Relaxed surfaces of Ca3YPt4 (I4/mmm)

Miller indices refer to the conventional cell with roughly a = 4.9 Å, c = 14.1 Å. A slab's termination, or an adsorbate's site, needn't be the most stable one. Unless it was free, the lattice is the bulk crystal's, which may come from another functional.

A (114) slab with O added as an adsorbate (12 Ca, 1 O, 16 Pt and 4 Y atoms), relaxed in RPBE with the first 16 atoms held:
33
Lattice="7.0757 0 0 3.5378 10.0203 0 0 0 22.9385" pbc="T T F"
Ca 7.076 0.104 6.247
Ca 3.538 5.023 6.385
Ca 7.076 5.01 6.439
Pt 1.971 2.41 6.64
Pt 5.104 2.41 6.64
Y 7.076 9.974 6.634
Pt 5.29 7.586 6.685
Pt 8.861 7.586 6.685
Pt 5.2 9.989 8.803
Pt 8.951 9.989 8.803
Ca 7.076 2.51 8.906
Pt 5.307 5.092 8.892
Pt 8.844 5.092 8.892
Y 3.538 7.542 8.965
Ca 7.076 7.51 9.027
Ca 3.538 2.556 9.104
Y 7.076 4.969 11.431
Ca 3.538 5.066 11.412
Ca 7.076 9.992 11.351
Pt 5.336 7.418 11.509
Pt 8.815 7.418 11.509
Ca 0 -0.001 11.612
Pt 1.678 2.57 11.604
Pt 5.398 2.57 11.604
Pt 5.38 4.941 13.737
Pt 8.772 4.941 13.737
Y 3.538 2.688 13.795
Pt 2.227 0.116 13.969
Pt 4.849 0.116 13.969
Ca 7.076 7.405 14.045
Ca 3.538 7.622 13.977
O 3.538 9.924 13.954
Ca 7.076 2.279 14.159

A (114) slab with O added as an adsorbate (12 Ca, 1 O, 16 Pt and 4 Y atoms), relaxed in RPBE with the first 16 atoms held:
33
Lattice="7.0757 0 0 3.5378 10.0203 0 0 0 22.9385" pbc="T T F"
Ca 7.076 0.104 6.247
Ca 3.538 5.023 6.385
Ca 7.076 5.01 6.439
Pt 1.971 2.41 6.64
Pt 5.104 2.41 6.64
Y 7.076 9.974 6.634
Pt 5.29 7.586 6.685
Pt 8.861 7.586 6.685
Pt 5.2 9.989 8.803
Pt 8.951 9.989 8.803
Ca 7.076 2.51 8.906
Pt 5.307 5.092 8.892
Pt 8.844 5.092 8.892
Y 3.538 7.542 8.965
Ca 7.076 7.51 9.027
Ca 3.538 2.556 9.104
Ca 3.538 0.014 11.308
Y 7.076 5.019 11.419
Ca 3.538 5.022 11.481
Pt 5.292 7.469 11.497
Pt 8.859 7.469 11.497
Ca 3.538 9.996 11.546
Pt 1.636 2.547 11.626
Pt 5.439 2.547 11.626
Pt 1.977 0.155 13.773
Pt 5.098 0.155 13.773
Y 3.538 2.663 13.783
O 3.538 4.888 13.889
Pt 5.775 4.98 13.943
Pt 8.377 4.98 13.943
Ca 3.538 7.257 13.972
Ca 7.076 7.69 14.011
Ca 7.076 2.255 14.229

A (114) slab (12 Ca, 16 Pt and 4 Y atoms), relaxed in RPBE with the first 16 atoms held:
32
Lattice="7.0757 0 0 3.5378 10.0203 0 0 0 22.9385" pbc="T T F"
Ca 7.076 0.104 6.247
Ca 3.538 5.023 6.385
Ca 7.076 5.01 6.439
Pt 1.971 2.41 6.64
Pt 5.104 2.41 6.64
Y 7.076 9.974 6.634
Pt 5.29 7.586 6.685
Pt 8.861 7.586 6.685
Pt 5.2 9.989 8.803
Pt 8.951 9.989 8.803
Ca 7.076 2.51 8.906
Pt 5.307 5.092 8.892
Pt 8.844 5.092 8.892
Y 3.538 7.542 8.965
Ca 7.076 7.51 9.027
Ca 3.538 2.556 9.104
Ca 7.086 9.98 11.331
Ca 3.545 5.03 11.407
Ca 0.009 0.013 11.525
Y 7.083 5 11.469
Pt 5.309 7.448 11.543
Pt 8.857 7.448 11.539
Pt 5.419 2.548 11.627
Pt 1.67 2.55 11.629
Pt 1.759 4.95 13.746
Pt 5.332 4.947 13.749
Pt 1.976 0.116 13.787
Pt 5.124 0.105 13.787
Y 3.546 2.565 13.792
Ca 3.546 7.521 13.992
Ca 7.087 7.519 14.041
Ca 7.084 2.412 14.18

A (114) slab with OH added as an adsorbate (12 Ca, 1 H, 1 O, 16 Pt and 4 Y atoms), relaxed in RPBE with the first 16 atoms held:
34
Lattice="7.0757 0 0 3.5378 10.0203 0 0 0 22.9385" pbc="T T F"
Ca 7.076 0.104 6.247
Ca 3.538 5.023 6.385
Ca 7.076 5.01 6.439
Pt 1.971 2.41 6.64
Pt 5.104 2.41 6.64
Y 7.076 9.974 6.634
Pt 5.29 7.586 6.685
Pt 8.861 7.586 6.685
Pt 5.2 9.989 8.803
Pt 8.951 9.989 8.803
Ca 7.076 2.51 8.906
Pt 5.307 5.092 8.892
Pt 8.844 5.092 8.892
Y 3.538 7.542 8.965
Ca 7.076 7.51 9.027
Ca 3.538 2.556 9.104
Ca 3.567 0.001 11.317
Ca 3.56 4.997 11.404
Y 7.04 4.991 11.441
Ca 7.049 0.062 11.499
Pt 8.883 7.445 11.488
Pt 5.293 7.48 11.514
Pt 1.682 2.564 11.743
Pt 5.408 2.563 11.72
Pt 8.814 5.141 13.603
Pt 5.46 9.89 13.622
Pt 5.308 4.924 13.747
Pt 5.105 0.227 13.781
Ca 7.087 7.527 14.008
Ca 3.555 7.56 13.967
Y 3.425 2.584 14.064
Ca 7.142 2.488 14.37
O 1.975 2.427 15.748
H 2.07 1.676 16.357

A (114) slab with OH added as an adsorbate (12 Ca, 1 H, 1 O, 16 Pt and 4 Y atoms), relaxed in RPBE with the first 16 atoms held:
34
Lattice="7.0757 0 0 3.5378 10.0203 0 0 0 22.9385" pbc="T T F"
Ca 7.076 0.104 6.247
Ca 3.538 5.023 6.385
Ca 7.076 5.01 6.439
Pt 1.971 2.41 6.64
Pt 5.104 2.41 6.64
Y 7.076 9.974 6.634
Pt 5.29 7.586 6.685
Pt 8.861 7.586 6.685
Pt 5.2 9.989 8.803
Pt 8.951 9.989 8.803
Ca 7.076 2.51 8.906
Pt 5.307 5.092 8.892
Pt 8.844 5.092 8.892
Y 3.538 7.542 8.965
Ca 7.076 7.51 9.027
Ca 3.538 2.556 9.104
Ca 7.095 9.968 11.312
Y 7.096 5.019 11.415
Ca 3.524 5.065 11.405
Pt 1.629 2.55 11.588
Pt 5.434 2.533 11.573
Pt 5.298 7.441 11.567
Pt 8.827 7.447 11.614
Ca 10.6 9.987 11.561
Pt 5.397 4.848 13.642
Pt 2.04 0.305 13.717
Y 3.543 2.633 13.743
Pt 8.754 4.959 13.735
Pt 5.059 0.102 13.798
Ca 7.071 2.398 14.17
Ca 3.563 7.442 14.226
Ca 6.935 7.516 14.301
O 5.199 7.7 15.736
H 5.19 8.403 16.403

A (114) slab with OH added as an adsorbate (12 Ca, 1 H, 1 O, 16 Pt and 4 Y atoms), relaxed in RPBE with the first 16 atoms held:
34
Lattice="7.0757 0 0 3.5378 10.0203 0 0 0 22.9385" pbc="T T F"
Ca 7.076 0.104 6.247
Ca 3.538 5.023 6.385
Ca 7.076 5.01 6.439
Pt 1.971 2.41 6.64
Pt 5.104 2.41 6.64
Y 7.076 9.974 6.634
Pt 5.29 7.586 6.685
Pt 8.861 7.586 6.685
Pt 5.2 9.989 8.803
Pt 8.951 9.989 8.803
Ca 7.076 2.51 8.906
Pt 5.307 5.092 8.892
Pt 8.844 5.092 8.892
Y 3.538 7.542 8.965
Ca 7.076 7.51 9.027
Ca 3.538 2.556 9.104
Ca 3.538 0.016 11.347
Y 7.076 4.992 11.419
Ca 7.076 0.053 11.454
Ca 3.538 4.974 11.458
Pt 5.275 7.455 11.503
Pt 8.876 7.455 11.503
Pt 1.683 2.559 11.718
Pt 5.392 2.559 11.718
Pt 1.841 0.101 13.688
Pt 5.235 0.101 13.688
Pt 5.422 5.019 13.689
Pt 8.729 5.019 13.689
Ca 3.538 7.519 13.965
Ca 7.076 7.616 13.988
Y 3.538 2.549 14.158
Ca 7.076 2.458 14.244
O 3.538 2.635 16.209
H 3.538 2.701 17.169

A (100) slab with H added as an adsorbate (24 Ca, 1 H, 32 Pt and 8 Y atoms), relaxed in RPBE with the first 32 atoms held:
65
Lattice="10.0065 0 0 0 14.1903 0 0 0 22.8049" pbc="T T F"
Ca 0 0 6.191
Ca 5.003 0 6.191
Ca 0 3.561 6.348
Ca 5.003 3.561 6.348
Ca 0 10.629 6.348
Ca 5.003 10.629 6.348
Y 0 7.095 6.539
Y 5.003 7.095 6.539
Pt 2.502 1.761 6.635
Pt 7.505 1.761 6.635
Pt 2.502 5.495 6.581
Pt 7.505 5.495 6.581
Pt 2.502 8.696 6.581
Pt 7.505 8.696 6.581
Pt 2.502 12.429 6.635
Pt 7.505 12.429 6.635
Pt 0 1.685 8.693
Pt 5.003 1.685 8.693
Pt 0 12.505 8.693
Pt 5.003 12.505 8.693
Y 2.502 0 8.847
Y 7.505 0 8.847
Pt 0 5.397 8.833
Pt 5.003 5.397 8.833
Pt 0 8.793 8.833
Pt 5.003 8.793 8.833
Ca 2.502 3.61 8.925
Ca 7.505 3.61 8.925
Ca 2.502 10.581 8.925
Ca 7.505 10.581 8.925
Ca 2.502 7.095 9.047
Ca 7.505 7.095 9.047
Ca 5.006 14.15 11.236
Ca 9.997 0.011 11.255
Ca 4.989 3.543 11.332
Ca 9.999 3.478 11.384
Y 0.001 7.095 11.44
Ca 0.005 10.703 11.371
Ca 5.005 10.691 11.356
Pt 2.521 1.694 11.456
Y 5.005 7.109 11.462
Pt 2.495 12.488 11.475
Pt 7.515 12.483 11.482
Pt 7.366 1.714 11.616
Pt 2.495 5.421 11.618
Pt 7.511 5.418 11.617
Pt 2.504 8.781 11.616
Pt 7.512 8.781 11.61
Pt 0.052 1.566 13.726
Pt 5.203 1.683 13.657
Pt 5.015 5.336 13.658
Pt 0.033 5.361 13.662
Pt 0.01 8.834 13.663
Pt 5.021 8.892 13.664
Pt 5.024 12.511 13.693
Pt 0.064 12.609 13.71
Y 2.579 0.017 13.753
Y 7.536 14.149 13.807
Ca 2.501 3.528 13.946
Ca 7.559 10.64 13.944
Ca 7.583 3.557 13.981
Ca 2.487 10.661 13.952
Ca 2.535 7.101 14.112
Ca 7.505 7.102 14.105
H 4.062 1.689 14.887

A (100) slab with H added as an adsorbate (24 Ca, 1 H, 32 Pt and 8 Y atoms), relaxed in RPBE with the first 32 atoms held:
65
Lattice="10.0065 0 0 0 14.1903 0 0 0 22.8049" pbc="T T F"
Ca 0 0 6.191
Ca 5.003 0 6.191
Ca 0 3.561 6.348
Ca 5.003 3.561 6.348
Ca 0 10.629 6.348
Ca 5.003 10.629 6.348
Y 0 7.095 6.539
Y 5.003 7.095 6.539
Pt 2.502 1.761 6.635
Pt 7.505 1.761 6.635
Pt 2.502 5.495 6.581
Pt 7.505 5.495 6.581
Pt 2.502 8.696 6.581
Pt 7.505 8.696 6.581
Pt 2.502 12.429 6.635
Pt 7.505 12.429 6.635
Pt 0 1.685 8.693
Pt 5.003 1.685 8.693
Pt 0 12.505 8.693
Pt 5.003 12.505 8.693
Y 2.502 0 8.847
Y 7.505 0 8.847
Pt 0 5.397 8.833
Pt 5.003 5.397 8.833
Pt 0 8.793 8.833
Pt 5.003 8.793 8.833
Ca 2.502 3.61 8.925
Ca 7.505 3.61 8.925
Ca 2.502 10.581 8.925
Ca 7.505 10.581 8.925
Ca 2.502 7.095 9.047
Ca 7.505 7.095 9.047
Ca 5.003 14.179 11.233
Ca 0 0.008 11.259
Ca 5.003 3.512 11.326
Ca 5.003 10.684 11.338
Ca 0 3.462 11.41
Y 0 7.091 11.446
Ca 0 10.718 11.394
Pt 2.533 1.696 11.473
Pt 7.474 1.696 11.473
Y 5.003 7.103 11.461
Pt 2.515 12.487 11.478
Pt 7.492 12.487 11.478
Pt 2.497 5.411 11.615
Pt 7.509 5.411 11.615
Pt 2.497 8.776 11.615
Pt 7.51 8.776 11.615
Pt 5.003 1.699 13.672
Pt 0 5.337 13.711
Pt 5.003 5.315 13.655
Pt 0 8.831 13.689
Pt 5.003 8.9 13.659
Pt 5.003 12.471 13.695
Pt 0 12.795 13.784
Y 2.634 14.179 13.764
Y 7.372 14.179 13.764
Pt 0 1.462 13.862
Ca 2.53 3.535 13.946
Ca 7.477 3.535 13.946
H 0 3.174 13.986
Ca 2.47 10.649 13.954
Ca 7.537 10.649 13.954
Ca 2.527 7.096 14.11
Ca 7.479 7.096 14.11

A (100) slab with S added as an adsorbate (24 Ca, 32 Pt, 1 S and 8 Y atoms), relaxed in RPBE with the first 32 atoms held:
65
Lattice="10.0065 0 0 0 14.1903 0 0 0 22.8049" pbc="T T F"
Ca 0 0 6.191
Ca 5.003 0 6.191
Ca 0 3.561 6.348
Ca 5.003 3.561 6.348
Ca 0 10.629 6.348
Ca 5.003 10.629 6.348
Y 0 7.095 6.539
Y 5.003 7.095 6.539
Pt 2.502 1.761 6.635
Pt 7.505 1.761 6.635
Pt 2.502 5.495 6.581
Pt 7.505 5.495 6.581
Pt 2.502 8.696 6.581
Pt 7.505 8.696 6.581
Pt 2.502 12.429 6.635
Pt 7.505 12.429 6.635
Pt 0 1.685 8.693
Pt 5.003 1.685 8.693
Pt 0 12.505 8.693
Pt 5.003 12.505 8.693
Y 2.502 0 8.847
Y 7.505 0 8.847
Pt 0 5.397 8.833
Pt 5.003 5.397 8.833
Pt 0 8.793 8.833
Pt 5.003 8.793 8.833
Ca 2.502 3.61 8.925
Ca 7.505 3.61 8.925
Ca 2.502 10.581 8.925
Ca 7.505 10.581 8.925
Ca 2.502 7.095 9.047
Ca 7.505 7.095 9.047
Ca 0.009 0.026 11.243
Ca 5.007 0.004 11.272
Ca 5.008 3.493 11.33
Pt 7.517 1.715 11.448
Ca 0.021 3.486 11.362
Y 0.013 7.085 11.431
Y 5.012 7.083 11.446
Ca 0.015 10.68 11.378
Ca 4.987 10.677 11.364
Pt 2.521 1.69 11.476
Pt 2.48 12.517 11.47
Pt 2.515 5.404 11.608
Pt 7.523 5.403 11.591
Pt 2.51 8.776 11.632
Pt 7.522 8.766 11.609
Pt 7.44 12.466 11.562
Pt 5.038 1.71 13.63
Pt 0.026 5.347 13.649
Pt 5.032 5.287 13.643
Pt 5.031 8.834 13.616
Pt 9.987 12.619 13.636
Pt 0.071 1.636 13.715
Pt 0.039 8.767 13.672
Pt 5.442 12.491 13.692
Y 7.593 0.069 13.796
Ca 2.523 3.516 13.941
Ca 7.55 3.554 13.926
Y 2.528 14.142 13.868
Ca 7.655 10.612 13.998
Ca 2.565 7.073 14.105
Ca 7.5 7.074 14.093
Ca 2.447 10.652 14.061
S 3.916 12.519 15.48
